Relaxed crystal structures

TlSbS2 (C2/c), relaxed in r2SCAN+rVV10:
{"group": "C2/c", "cell": {"a": 9.508, "b": 7.851, "c": 6.892, "beta": 122.37}, "sites": [["Tl", "4e", 0, 0.5918, 0.25], ["Sb", "4e", 0, 0.1062, 0.25], ["S", "8f", 0.1865, 0.9069, 0.2232]]}

AgSbS2 (Cmc21), relaxed in r2SCAN+rVV10:
{"group": "Cmc2_1", "cell": {"a": 3.909, "b": 16.195, "c": 5.9}, "sites": [["Ag", "4a", 0, 0.5868, 0.752], ["Sb", "4a", 0, 0.1735, 0.2086], ["S", "4a", 0, 0.1814, 0.6278], ["S", "4a", 0, 0.5697, 0.1859]]}

AgSbS2 (P21/m), relaxed in r2SCAN+rVV10:
{"group": "P2_1/m", "cell": {"a": 5.816, "b": 5.224, "c": 6.324, "beta": 113.92}, "sites": [["Ag", "2e", 0.1389, 0.25, 0.221], ["Sb", "2e", 0.337, 0.25, 0.732], ["S", "2e", 0.5817, 0.25, 0.1678], ["S", "2e", 0.9246, 0.25, 0.7409]]}

AuSbS2 (P21), relaxed in r2SCAN+rVV10:
{"group": "P2_1", "cell": {"a": 6.824, "b": 5.767, "c": 5.779, "beta": 114.93}, "sites": [["Au", "2a", -0.0378, 0, -0.0239], ["Sb", "2a", 0.3791, 0.1433, 0.7512], ["S", "2a", 0.0042, 0.2563, 0.6896], ["S", "2a", 0.5084, 0.5493, 0.7972]]}

LaSbN2 (C2/c), relaxed in r2SCAN+rVV10:
{"group": "C2/c", "cell": {"a": 7.82, "b": 7.22, "c": 6.037, "beta": 127.22}, "sites": [["La", "4e", 0, 0.6325, 0.25], ["Sb", "4e", 0, 0.1092, 0.25], ["N", "8f", 0.2097, 0.9327, 0.2569]]}

Be2SbI (I-42d), relaxed in r2SCAN+rVV10:
{"group": "I-42d", "cell": {"a": 5.739, "c": 11.553}, "sites": [["I", "4a", 0, 0, 0], ["Sb", "4b", 0, 0, 0.5], ["Be", "8d", 0.2851, 0.25, 0.125]]}

LiSbS2 (Cmc21), relaxed in r2SCAN+rVV10:
{"group": "Cmc2_1", "cell": {"a": 3.896, "b": 16.168, "c": 5.619}, "sites": [["Li", "4a", 0, 0.5819, 0.752], ["Sb", "4a", 0, 0.1755, 0.2507], ["S", "4a", 0, 0.1749, 0.6912], ["S", "4a", 0, 0.5727, 0.2086]]}

LiSbS2 (C2/m), relaxed in r2SCAN+rVV10:
{"group": "C2/m", "cell": {"a": 15.547, "b": 3.877, "c": 5.855, "beta": 95.35}, "sites": [["Li", "4i", 0.5753, 0, 0.2418], ["Sb", "4i", 0.1896, 0, 0.7547], ["S", "4i", 0.1657, 0, 0.3403], ["S", "4i", 0.5839, 0, 0.8033]]}

LiSbS2 (P21/m), relaxed in r2SCAN+rVV10:
{"group": "P2_1/m", "cell": {"a": 7.641, "b": 3.797, "c": 5.696, "beta": 93.69}, "sites": [["Li", "2e", 0.1261, 0.75, 0.2495], ["Sb", "2e", 0.3688, 0.25, 0.7524], ["S", "2e", 0.3416, 0.25, 0.3257], ["S", "2e", 0.1384, 0.75, 0.7822]]}
